Relaxed structures: amorphous SiO2/HfO2 with an oxide layer of 75% Zr and 25% Li

Each slab has the added oxide between SiO2 below and HfO2 above. Learned potentials melted, quenched and relaxed it. DFT then relaxed only its middle, for up to 12 steps.

A slab (Hf24Li2O109Si24Zr6), relaxed in r2SCAN:
165
Lattice="10.5 0 0 0 10.5 0 0 0 29" pbc="T T F"
O 10.41 6.859 5.448
O 7.79 6.24 5.458
O 4.939 6.402 5.509
O 6.233 4.165 5.683
O 9.533 4.225 5.788
O 2.525 7.428 5.832
O 0.733 9.463 5.819
O 2.498 0.951 5.998
Si 6.339 5.727 6.013
Si 9.263 5.832 6.04
O 10.414 1.648 6.104
O 7.831 2.153 6.08
O 5.089 1.95 6.242
Si 0.988 7.881 6.168
Si 1.001 0.464 6.446
Si 9.294 2.764 6.514
Si 6.422 2.822 6.55
Si 3.802 6.824 6.625
Si 3.625 1.691 6.909
O 2.949 3.075 7.396
O 6.349 5.993 7.619
O 4.55 7.909 7.59
O 3.467 5.588 7.658
O 9.305 6.053 7.664
O 0.857 7.606 7.77
O 1.061 4.887 8.007
O 0.977 0.293 8.051
O 3.947 0.714 8.143
O 9.174 3.035 8.137
O 6.599 3.22 8.137
O 7.126 8.416 8.094
Si 2.572 4.368 8.27
Si 5.906 7.375 8.325
Si 0.24 6.236 8.4
O 9.079 9.995 8.783
O 6.504 0.295 8.888
Si 7.905 3.385 9.114
Si 7.565 9.588 9.113
Si 0.069 10.309 9.292
Si 4.942 0.672 9.451
O 2.875 4.427 9.841
O 7.692 4.792 9.851
O 5.626 7.112 9.881
O 0.563 6.506 9.988
O 0.686 9.047 10.014
O 4.959 2.152 10.172
O 10.429 0.87 10.438
O 8.458 2.527 10.458
O 4.298 10.124 10.544
O 0.708 3.225 10.551
O 7.368 8.953 10.631
Si 1.034 7.815 10.943
Si 9.976 2.251 11.08
Si 2.004 3.989 11.131
Si 6.513 7.658 11.149
O 2.626 8.207 11.379
Si 7.443 4.847 11.467
Li 3.904 6.715 11.623
Si 4.885 2.807 11.678
O 7.478 6.472 11.671
O 6.016 4.035 11.791
Si 3.323 9.715 11.829
O 3.322 3.416 12.014
O 2.156 0.286 12.181
O 1.406 5.044 12.187
O 0.209 7.566 12.281
O 5.405 7.755 12.264
O 8.734 4.507 12.382
O 5.005 1.598 12.697
O 10.232 2.075 12.666
Hf 10.001 5.901 13.11
O 4.151 9.594 13.252
O 3.573 6.179 13.487
O 7.46 1.206 13.619
Zr 1.137 1.078 13.732
Zr 2.418 4.641 14.093
Zr 5.656 0.47 14.208
Zr 4.688 7.688 14.218
O 8.861 6.981 14.305
O 2.308 2.548 14.611
O 0.53 5.096 14.612
O 6.396 8.944 14.775
O 0.984 9.975 14.851
Si 8.16 1.744 14.961
O 5.313 3.048 15.008
O 6.09 6.3 15.044
O 9.66 1.176 15.213
O 8.118 3.355 15.28
Hf 7.692 7.583 15.646
O 4.108 0.648 15.656
Hf 6.487 4.488 15.765
O 3.581 8.28 15.788
Li 9.876 4.051 15.89
O 3.268 4.747 15.88
O 7.044 1.044 16.003
Hf 3.804 2.596 16.235
Hf 10.421 10.217 16.502
O 8.898 8.762 16.821
O 7.978 5.726 16.857
Zr 3.289 9.736 16.984
O 1.62 0.974 17.074
O 10.252 2.923 17.375
O 5.322 4.225 17.355
O 1.334 8.978 17.375
O 5.384 9.559 17.576
O 2.452 3.264 17.747
Hf 6.654 0.664 17.923
Si 1.168 2.301 17.942
Zr 3.314 5.388 17.887
O 4.88 1.769 18.013
O 8.862 0.457 18.079
O 4.668 6.821 18.143
O 1.825 6.384 18.515
Hf 8.499 5.866 18.812
O 7.232 2.251 19.034
O 9.905 7.303 19
O 7.274 7.505 18.994
Hf 8.764 9.026 19.047
Hf 5.36 8.293 19.136
Hf 9.295 2.545 19.238
Hf 5.484 3.396 19.198
Hf 1.388 8.156 19.195
O 3.34 9.142 19.193
O 0.621 1.836 19.399
O 9.833 4.49 19.451
O 3.827 4.506 19.638
O 6.928 9.92 19.629
O 6.969 4.75 19.656
O 0.037 9.662 19.716
O 1.752 3.275 21.283
O 5.25 3.274 21.283
O 8.751 3.274 21.284
O 1.749 8.525 21.284
O 5.252 8.525 21.286
O 8.751 8.525 21.286
O 1.752 0.55 21.479
O 5.254 0.549 21.478
O 8.751 0.549 21.483
O 1.755 5.8 21.476
O 5.251 5.799 21.479
O 8.752 5.798 21.482
Hf 0.003 4.686 21.767
Hf 3.502 4.685 21.768
Hf 7 4.686 21.767
Hf 0.002 9.935 21.77
Hf 3.502 9.937 21.768
Hf 7.001 9.935 21.772
Hf 1.753 2.022 22.866
Hf 5.253 2.02 22.866
Hf 8.752 2.021 22.868
Hf 1.754 7.27 22.866
Hf 5.251 7.27 22.868
Hf 8.753 7.27 22.868
O 0.003 3.312 23.237
O 3.502 3.314 23.239
O 6.998 3.313 23.238
O 0.002 8.56 23.241
O 3.498 8.564 23.238
O 7.001 8.563 23.244
O 0.003 0.873 23.293
O 3.503 0.874 23.292
O 7.001 0.873 23.297
O 0.005 6.121 23.292
O 3.503 6.123 23.295
O 7 6.124 23.292

A slab (Hf24Li2O109Si24Zr6), relaxed in r2SCAN:
165
Lattice="10.5 0 0 0 10.5 0 0 0 29" pbc="T T F"
O 7.074 5.351 5.425
O 8.519 3.264 5.496
O 4.987 6.878 5.585
O 9.658 9.838 5.617
O 0.181 1.954 5.764
O 0.359 4.674 5.777
O 10.15 7.222 5.788
O 5.812 2.971 5.863
O 3.707 4.437 5.9
O 2.232 6.563 5.855
O 7.643 7.976 5.866
Si 7.146 3.866 6.094
Si 6.57 6.749 6.075
Si 9.993 3.36 6.188
Si 3.713 6.039 6.248
Si 9.18 8.419 6.292
Si 0.029 0.477 6.416
Si 0.732 6.16 6.356
O 3.584 1.677 6.508
Si 4.358 3.107 6.597
O 1.559 10.446 6.625
Si 2.772 0.63 7.467
O 7.267 3.893 7.718
O 6.54 6.491 7.664
O 9.819 3.483 7.799
O 9.779 0.637 7.861
O 3.912 6.239 7.852
O 9.44 8.628 7.911
O 0.684 6.24 7.987
O 3.672 9.899 8.068
O 4.418 3.445 8.167
O 2.139 1.494 8.695
Si 8.556 4.02 8.673
Si 5.299 6.483 8.676
Si 9.726 9.904 8.937
O 8.817 5.601 8.996
Si 10.41 5.981 9.357
Si 5.043 3.494 9.625
O 6.313 2.393 9.687
O 5.454 5.073 9.695
O 5.686 7.621 9.673
O 8.386 0.243 9.77
Si 3.58 9.676 9.819
O 0.389 9.696 9.944
O 0.464 4.602 10.011
O 8.783 2.985 10.056
O 2.587 8.401 10.119
Si 2.538 1.85 10.223
Si 7.593 1.564 10.322
O 0.199 7.163 10.395
O 3.752 2.918 10.487
O 4.972 9.63 10.624
O 2.925 0.383 10.706
Si 1.098 8.481 10.802
O 1.099 2.244 10.867
Si 10.482 3.371 10.906
Si 5.695 8.269 11.187
O 7.157 1.414 11.835
O 7.053 8.54 11.968
O 4.772 7.247 12.059
O 10.008 3.724 12.332
O 0.936 8.871 12.324
Li 8.372 4.653 12.445
O 5.658 4.89 13.19
Si 7.492 1.59 13.431
Si 4.909 6.316 13.392
O 8.726 0.541 13.63
O 7.887 3.142 13.604
Zr 10.234 9.633 13.819
O 5.192 9.791 13.806
O 8.933 5.408 14.077
O 3.486 6.33 14.14
Zr 6.918 8.732 14.126
O 9.115 8.09 14.227
O 6.061 6.934 14.435
O 6.287 1.393 14.522
Zr 10.037 3.626 14.513
O 1.32 2.689 14.573
Zr 6.995 4.807 14.822
Si 4.891 0.475 14.888
O 3.642 1.531 14.889
O 0.669 10.117 15.358
O 0.623 5.065 15.534
Si 2.607 2.621 15.582
Hf 9.638 6.616 15.706
O 3.459 4.021 15.813
Zr 2.478 6.109 15.838
O 1.011 7.558 15.842
O 7.535 9.482 15.766
O 8.757 3.439 16.005
Li 7.147 2.067 16.202
O 6.195 3.804 16.35
O 7.787 5.99 16.27
O 4.766 10.247 16.299
O 1.922 2.382 17.098
O 3.292 7.482 17.183
Hf 0.729 9.203 17.193
O 9.414 8.081 17.258
O 6.845 0.874 17.559
O 9.774 0.095 17.703
O 9.81 5.555 17.685
Hf 7.896 9.587 17.743
Hf 7.841 4.486 17.794
O 2.527 5.142 17.762
O 2.424 10.188 17.764
Hf 4.65 4.215 17.857
O 5.955 5.768 17.921
Hf 4.229 9.165 17.872
O 6.144 8.591 17.959
Zr 0.722 4.008 18.137
O 9.304 3.116 18.509
O 4.179 2.424 18.633
O 6.473 3.372 18.846
O 1.026 7.845 18.86
Hf 2.543 1.249 19.07
Hf 6.04 1.493 19.209
Hf 2.713 6.617 19.235
Hf 9.698 6.919 19.22
Hf 9.773 1.33 19.309
Hf 6.273 7.083 19.335
O 8.089 8.141 19.419
O 1.059 2.609 19.489
O 4.306 7.85 19.543
O 4.405 0.101 19.553
O 7.982 5.568 19.61
O 7.925 0.384 19.714
O 4.213 5.184 19.695
O 0.879 5.38 19.726
O 0.881 0.124 19.772
O 2.65 1.31 21.354
O 6.155 1.307 21.354
O 9.653 1.31 21.357
O 2.65 6.561 21.356
O 6.155 6.557 21.351
O 9.656 6.558 21.351
O 6.154 4.03 21.544
O 6.154 9.279 21.547
O 9.653 9.281 21.548
O 2.654 4.031 21.551
O 9.654 4.03 21.553
O 2.653 9.283 21.553
Hf 0.904 5.146 21.84
Hf 4.404 5.145 21.835
Hf 7.904 5.144 21.834
Hf 0.902 10.397 21.84
Hf 4.404 10.395 21.836
Hf 7.904 10.396 21.838
Hf 2.654 2.558 22.94
Hf 6.153 2.559 22.937
Hf 9.653 2.559 22.944
Hf 2.652 7.809 22.941
Hf 6.154 7.807 22.937
Hf 9.653 7.808 22.937
O 0.903 1.264 23.315
O 4.403 1.262 23.309
O 7.904 1.264 23.313
O 0.901 6.514 23.314
O 4.405 6.511 23.31
O 7.905 6.513 23.307
O 0.904 3.707 23.367
O 4.404 3.704 23.362
O 7.9 3.707 23.364
O 0.9 8.957 23.365
O 4.404 8.954 23.364
O 7.902 8.955 23.364

A slab (Hf24Li2O109Si24Zr6), relaxed in r2SCAN:
165
Lattice="10.5 0 0 0 10.5 0 0 0 28" pbc="T T F"
O 1.726 0.815 5.001
O 8.563 4.352 5.055
O 8.873 7.211 5.134
O 9.904 9.843 5.122
O 4.494 1.259 5.2
O 7.326 1.817 5.325
O 9.898 2.016 5.359
O 2.766 3.223 5.382
O 5.592 3.574 5.606
Si 0.227 0.651 5.663
Si 2.967 1.622 5.693
Si 8.563 2.838 5.74
Si 8.208 5.837 5.71
O 6.58 5.995 5.663
Si 5.797 2.002 5.868
O 1.761 5.754 5.887
Si 9.53 8.482 5.95
Si 2.728 4.519 6.336
Si 5.654 4.928 6.471
O 0.451 7.987 6.504
O 4.114 5.325 6.597
Si 1.43 6.865 7.038
O 8.553 8.902 7.163
O 0.432 0.506 7.279
O 2.876 1.287 7.287
O 8.64 5.703 7.281
O 5.712 1.647 7.439
O 8.455 3.114 7.354
O 2.737 7.598 7.668
O 4.394 9.648 7.742
O 2.188 3.916 7.751
O 6.353 4.644 7.918
Si 7.969 4.474 8.128
Si 5.342 0.339 8.32
Si 1.719 0.686 8.262
O 0.811 6.047 8.29
Si 3.291 8.787 8.548
O 6.681 10.021 8.581
Si 8.082 9.222 8.66
O 2.07 9.77 8.903
Si 1.674 4.849 9
O 9.311 10.154 9.24
O 1.582 1.672 9.475
O 4.704 0.867 9.707
O 8.332 4.514 9.675
O 2.974 5.481 9.725
O 3.805 8.092 9.902
O 7.741 8.334 10.032
O 0.853 3.976 10.136
Si 0.935 2.441 10.697
Si 3.286 6.761 10.678
Si 9.802 10.419 10.751
O 10.085 1.538 11.003
Si 5.372 0.895 11.181
Si 8.606 4.958 11.235
O 6.588 1.914 11.271
O 9.921 5.895 11.329
O 0.428 9.47 11.303
O 1.907 7.031 11.511
Si 7.315 9.051 11.468
O 5.892 9.857 11.514
O 4.496 6.434 11.689
O 8.432 10.315 11.692
O 1.898 2.476 11.983
O 7.347 5.593 11.998
O 8.986 3.629 12.107
O 4.202 1.18 12.255
Zr 8.117 1.875 12.59
Zr 0.799 5.538 12.732
O 7.442 8.155 12.753
Zr 1.46 8.778 12.913
Si 2.791 1.517 12.982
O 2.108 0.105 13.274
Si 4.078 6.658 13.252
O 3.458 8.17 13.4
O 3.046 5.412 13.547
Li 4.527 9.736 13.52
Zr 7.403 6.448 13.799
O 6.9 1.385 14.029
O 9.481 5.773 13.951
O 1.119 7.057 13.956
O 9.621 1.917 14.071
O 0.952 4.081 14.205
O 5.389 6.586 14.207
O 2.92 2.177 14.433
O 10.462 9.237 14.373
O 7.598 4.305 14.728
O 4.581 0.179 15.139
Hf 9.698 3.869 15.129
O 4.881 3.835 15.171
Zr 2.885 4.141 15.248
Hf 10.16 7.276 15.321
Hf 10.051 0.519 15.423
O 8.209 7.623 15.479
Si 6.342 4.12 15.758
Hf 6.351 0.803 15.851
O 8.283 10.467 15.974
Li 4.769 6.782 16.067
O 1.244 0.037 16.431
Hf 3.122 0.879 16.364
O 10.396 5.385 16.388
O 10.167 2.422 16.529
O 3.001 5.778 16.455
O 6.292 5.534 16.571
O 6.758 2.8 16.663
O 2.344 2.808 16.864
O 6.289 9.462 16.897
O 0.002 7.957 17.136
O 4.779 1.371 17.405
Hf 8.245 8.719 17.405
O 3.283 9.783 17.782
O 8.445 6.637 18.077
O 4.689 7.341 18.159
O 9.554 9.942 18.217
Hf 0.764 2.789 18.288
Hf 1.021 9.52 18.294
Hf 10.246 5.887 18.424
Hf 3.203 5.985 18.39
Hf 6.415 6.114 18.481
Zr 5.177 9.6 18.515
Hf 5.787 2.759 18.58
O 9.748 4.077 18.643
O 4.596 4.545 18.551
O 1.723 4.582 18.918
O 6.586 0.888 19.021
O 1.474 0.977 18.961
O 7.068 4.29 19.047
O 1.776 7.626 18.962
O 6.896 8.18 18.986
O 0.423 2.633 20.619
O 5.673 2.633 20.625
O 0.421 6.134 20.62
O 5.671 6.135 20.625
O 0.421 9.633 20.62
O 5.67 9.634 20.626
O 2.952 2.634 20.818
O 8.2 2.635 20.822
O 2.95 6.133 20.819
O 8.198 6.137 20.823
O 2.949 9.634 20.819
O 8.198 9.635 20.823
Hf 1.838 0.884 21.103
Hf 7.087 0.885 21.111
Hf 1.839 4.382 21.103
Hf 7.089 4.385 21.109
Hf 1.837 7.883 21.103
Hf 7.085 7.885 21.112
Hf 4.424 2.632 22.209
Hf 9.676 2.634 22.207
Hf 4.422 6.132 22.209
Hf 9.674 6.134 22.206
Hf 4.421 9.633 22.21
Hf 9.674 9.633 22.207
O 0.469 0.885 22.574
O 3.277 0.884 22.632
O 5.718 0.883 22.582
O 8.529 0.885 22.635
O 0.47 4.382 22.574
O 3.278 4.384 22.633
O 5.718 4.383 22.579
O 8.53 4.386 22.634
O 0.469 7.884 22.577
O 3.276 7.884 22.631
O 5.717 7.884 22.584
O 8.529 7.886 22.635

A slab (Hf24Li2O109Si24Zr6), relaxed in r2SCAN:
165
Lattice="10.5 0 0 0 10.5 0 0 0 29" pbc="T T F"
O 9.453 1.031 5.423
O 2.692 1.472 5.435
O 0.976 9.902 5.415
O 9.105 8.671 5.622
O 3.424 9.337 5.608
O 3.265 4.152 5.658
O 4.354 6.725 5.681
O 8.498 3.562 5.804
Si 9.963 10.041 5.934
Si 2.359 10.477 6.03
O 0.69 3.065 6.053
O 5.934 4.643 6.093
O 8.193 6.123 6.148
Si 9.647 2.476 6.218
Si 2.338 2.895 6.185
Si 4.397 5.188 6.296
Si 4.208 8.184 6.428
Si 7.524 4.675 6.533
O 5.645 8.907 6.706
Si 8.807 7.499 6.755
O 10.143 7.243 7.618
O 9.979 10.101 7.556
O 2.252 0.192 7.662
O 2.799 2.696 7.742
O 9.347 2.107 7.781
O 3.351 7.867 7.781
O 7.481 0.161 7.908
O 3.961 5.355 7.864
O 7.769 8.031 7.862
Si 6.704 9.219 7.891
O 7.533 4.379 8.119
Si 9.003 0.622 8.338
Si 2.952 1.328 8.607
Si 3.072 6.487 8.616
O 1.5 6.109 8.75
O 4.458 0.77 8.87
Si 0.073 6.733 9.04
O 5.897 9.065 9.28
Si 7.943 5.084 9.513
O 9.436 5.682 9.513
O 9.246 0.576 9.923
O 6.725 6.141 10.012
O 0.327 7.978 10.012
Si 4.954 10.2 9.976
O 2.268 1.526 10.093
O 3.505 6.735 10.156
O 3.694 9.347 10.48
Li 6.763 8.007 10.712
O 7.777 4.265 10.94
O 5.91 0.396 11.039
O 8.276 8.83 11.05
Si 3.504 7.935 11.249
Si 8.989 10.196 11.288
O 3.838 3.053 11.443
Si 6.76 5.424 11.524
Si 2.721 1.871 11.649
Si 0.463 8.22 11.586
O 0.012 9.767 11.941
O 2.047 8.124 12.021
O 4.758 7.64 12.203
O 8.205 0.704 12.325
O 5.461 4.939 12.336
O 10.163 7.045 12.347
O 3.357 0.612 12.432
Si 6.599 0.961 12.391
O 6.276 2.549 12.466
O 7.326 6.626 12.473
Si 4.911 3.401 12.603
O 1.518 2.385 12.668
Li 1.636 10.264 12.944
Si 8.806 6.868 13.201
O 5.952 0.316 13.698
O 4.2 3.231 14.02
O 8.92 5.454 13.98
O 8.583 8.187 14.091
Zr 5.224 7.139 14.151
Si 1.239 2.116 14.292
Zr 4.112 0.182 14.489
O 10.124 1.984 14.467
O 2.061 0.753 14.67
O 4.266 8.72 14.654
O 3.925 5.892 14.778
O 1.66 3.295 15.38
Zr 3.496 4.188 15.707
O 6.709 6.553 15.689
Zr 8.721 1.533 15.754
O 7.785 3.331 15.917
Zr 8.409 5.29 15.862
Zr 8.909 8.726 15.973
O 10.228 10.213 16.036
O 7.583 10.343 15.975
O 9.815 6.819 16.181
O 4.762 0.352 16.336
O 4.66 2.867 16.557
O 9.773 1.839 17.47
O 2.093 4.936 17.539
O 4.762 5.198 17.526
Hf 6.078 10.166 17.538
O 9.965 4.804 17.55
O 4.902 8.43 17.64
O 7.484 8.391 17.605
O 2.001 8.521 17.661
O 1.917 1.518 17.777
O 7.021 1.564 17.836
Hf 6.064 3.395 17.784
O 7.344 5.106 17.797
Hf 0.759 10.242 17.838
Hf 0.621 6.741 17.871
O 10.064 8.526 17.866
Hf 0.768 3.257 17.999
Hf 6.012 6.795 17.979
Hf 3.43 8.565 19.111
O 4.563 10.468 19.068
Hf 8.543 1.544 19.239
O 4.557 3.185 19.212
Hf 3.414 5.075 19.173
Hf 3.335 1.514 19.252
Hf 8.72 4.924 19.297
Hf 8.637 8.553 19.304
O 9.83 10.442 19.293
O 9.808 6.662 19.394
O 9.868 3.22 19.539
O 4.54 6.779 19.473
O 2.006 6.702 19.567
O 7.315 10.201 19.63
O 2.018 3.35 19.652
O 7.292 3.324 19.675
O 7.259 6.851 19.682
O 2.065 10.241 19.666
O 3.171 1.53 21.332
O 8.421 1.529 21.333
O 3.17 5.023 21.33
O 8.42 5.026 21.334
O 3.169 8.528 21.327
O 8.418 8.527 21.332
O 0.642 1.532 21.528
O 5.892 1.524 21.521
O 0.641 5.027 21.526
O 5.892 5.021 21.526
O 0.641 8.528 21.528
O 5.891 8.523 21.524
Hf 1.76 3.28 21.816
Hf 7.01 3.274 21.814
Hf 1.755 6.777 21.811
Hf 7.006 6.773 21.815
Hf 1.757 10.28 21.814
Hf 7.008 10.275 21.814
Hf 4.424 1.523 22.915
Hf 9.673 1.529 22.919
Hf 4.421 5.021 22.915
Hf 9.672 5.026 22.919
Hf 4.419 8.522 22.913
Hf 9.669 8.526 22.918
O 0.321 3.28 23.344
O 3.129 3.278 23.291
O 5.571 3.27 23.34
O 8.378 3.277 23.291
O 0.317 6.776 23.34
O 3.125 6.778 23.283
O 5.566 6.771 23.339
O 8.375 6.78 23.29
O 0.318 10.279 23.339
O 3.126 10.274 23.287
O 5.568 10.273 23.337
O 8.376 10.277 23.29

A slab (Hf24Li2O109Si24Zr6), relaxed in r2SCAN:
165
Lattice="10.5 0 0 0 10.5 0 0 0 29" pbc="T T F"
O 9.097 1.572 5.365
O 8.231 4.339 5.453
O 7.171 6.848 5.455
O 8.261 9.441 5.51
O 0.413 10.182 5.754
Si 9.341 0.075 6.016
O 5.529 4.785 6.125
Si 7.1 5.345 6.135
Si 7.196 8.347 6.142
O 3.192 10.084 6.106
Si 8.939 3.014 6.156
O 5.653 8.899 6.16
O 5.599 0.946 6.339
O 2.897 3.779 6.578
O 10.487 3.394 6.667
Si 4.717 10.113 6.726
Si 1.708 10.411 6.737
O 1.726 1.472 7.176
O 7.702 2.66 7.18
Si 1.526 3.075 7.241
Si 4.393 4.19 7.183
Si 6.295 1.896 7.477
O 9.164 0.213 7.633
O 7.541 5.536 7.695
O 7.702 8.119 7.672
O 5.116 2.912 7.879
O 1.435 9.415 7.994
O 4.487 10.1 8.335
O 4.138 5.215 8.416
Si 7.386 6.855 8.638
O 6.744 0.899 8.669
O 1.603 3.578 8.775
Si 8.28 0.438 8.954
O 5.848 6.997 9.137
Si 1.605 9.072 9.589
Si 5.036 5.709 9.654
O 9.164 1.476 9.841
O 8.311 6.751 9.932
Si 4.217 10.396 9.893
O 2.213 7.612 9.971
O 7.867 9.713 9.989
O 6.091 4.564 10.082
O 2.65 10.151 10.196
Si 1.319 3.836 10.318
O 0.15 9.154 10.319
O 4.603 1.372 10.43
O 10.204 3.838 10.468
O 5.189 9.355 10.674
O 1.848 5.238 10.862
Si 9.355 2.577 11.001
O 4.237 6.211 10.97
O 1.887 2.554 11.162
Si 2.647 6.599 11.19
Si 6.729 9.639 11.168
O 7.942 3.139 11.437
Si 6.709 4.136 11.528
Si 8.014 6.926 11.52
Si 10.114 8.861 11.83
Si 5.235 1.585 11.927
O 6.979 8.162 11.886
O 6.546 0.547 11.998
O 5.559 3.166 12.136
O 7.273 5.593 12.087
O 9.476 7.365 12.061
O 10.164 2.053 12.339
O 9.085 9.961 12.432
Si 1.283 2.378 12.671
O 2.611 7.156 12.691
Li 5.252 7.226 12.717
O 0.827 9.079 12.87
O 4.164 1.147 13.025
O 1.704 3.704 13.419
O 1.483 1.095 13.674
Zr 10.109 0.199 14.009
O 6.719 4.079 14.343
O 5.941 6.667 14.417
Zr 1.735 8.057 14.396
Zr 3.478 0.812 14.842
O 8.752 1.532 14.791
Si 5.638 5.129 14.948
O 4.054 4.851 15.047
O 3.076 9.337 15.042
O 1.257 6.268 15.188
O 7.507 9.183 15.235
Hf 2.086 4.193 15.306
O 8.758 5.92 15.279
O 10.434 3.918 15.441
O 0.113 9.281 15.355
Zr 8.419 3.762 15.538
O 5.333 1.039 15.634
O 2.832 2.397 15.824
Hf 7.376 7.291 15.822
Hf 7.356 0.545 15.908
O 6.233 5.309 16.502
Hf 10.352 5.867 16.717
O 7.13 2.589 16.804
O 8.87 0.343 17.306
O 1.531 4.647 17.313
O 8.92 7.443 17.313
O 8.951 4.422 17.436
O 0.96 7.529 17.544
O 1.032 0.332 17.576
Zr 5.253 2.173 17.566
O 3.832 7.536 17.646
O 6.349 7.648 17.615
O 6.39 0.207 17.738
Zr 10.278 9.255 17.677
O 3.917 0.658 18.025
Li 10.408 1.931 17.983
Hf 4.957 5.863 18.043
O 4.198 3.851 18.057
Hf 4.939 9.239 18.22
Hf 2.229 0.382 19.131
Hf 2.303 4.211 19.117
Hf 2.269 7.45 19.123
Hf 7.836 0.563 19.16
Hf 8.007 4.01 19.196
Hf 7.826 7.434 19.189
O 8.964 2.238 19.319
O 8.845 9.229 19.272
O 6.298 2.276 19.432
O 1.504 2.301 19.472
O 6.324 5.674 19.468
O 3.543 5.827 19.483
O 3.461 9.181 19.52
O 1.069 5.742 19.649
O 8.825 5.779 19.591
O 0.97 9.208 19.56
O 6.258 9.138 19.692
O 2.197 0.487 21.26
O 7.449 0.494 21.267
O 2.2 3.99 21.261
O 7.45 3.984 21.267
O 2.199 7.488 21.265
O 7.449 7.489 21.266
O 4.921 0.49 21.456
O 10.17 0.488 21.456
O 4.922 3.988 21.46
O 10.172 3.99 21.458
O 4.923 7.488 21.46
O 10.17 7.489 21.459
Hf 0.786 2.239 21.742
Hf 0.787 5.74 21.748
Hf 6.036 5.738 21.75
Hf 0.787 9.239 21.746
Hf 6.036 9.24 21.747
Hf 6.039 2.239 21.752
Hf 3.45 0.487 22.846
Hf 3.45 3.987 22.848
Hf 3.451 7.487 22.849
Hf 8.701 7.488 22.85
Hf 8.702 0.488 22.85
Hf 8.702 3.988 22.851
O 2.156 2.24 23.215
O 7.407 2.242 23.23
O 2.156 5.739 23.223
O 7.407 5.74 23.223
O 2.156 9.243 23.221
O 7.406 9.242 23.221
O 4.597 2.236 23.274
O 9.85 2.237 23.271
O 4.598 5.737 23.274
O 9.848 5.739 23.274
O 4.597 9.238 23.271
O 9.848 9.239 23.274
